Relaxed structures from a DFT study of gaseous CCl; name: chloromethylidyne radical

They can include metastable forms and fragments. An ion may have rearranged or come apart. Learned potentials proposed many of the starting structures.

The neutral form of CCl (1 C and 1 Cl atoms, doublet), relaxed in ωB97X-D3(BJ):
2
pbc="F F F"
C 0.768 0.202 -0.214
Cl -0.768 -0.202 0.214

The cation of CCl (1 C and 1 Cl atoms, charge +1, singlet), relaxed in ωB97X-D3(BJ):
2
pbc="F F F"
C 0.717 0.187 -0.193
Cl -0.717 -0.187 0.193

The anion of CCl (1 C and 1 Cl atoms, charge -1, triplet), relaxed in ωB97X-D3(BJ):
2
pbc="F F F"
C 0.855 0.255 -0.262
Cl -0.855 -0.255 0.262
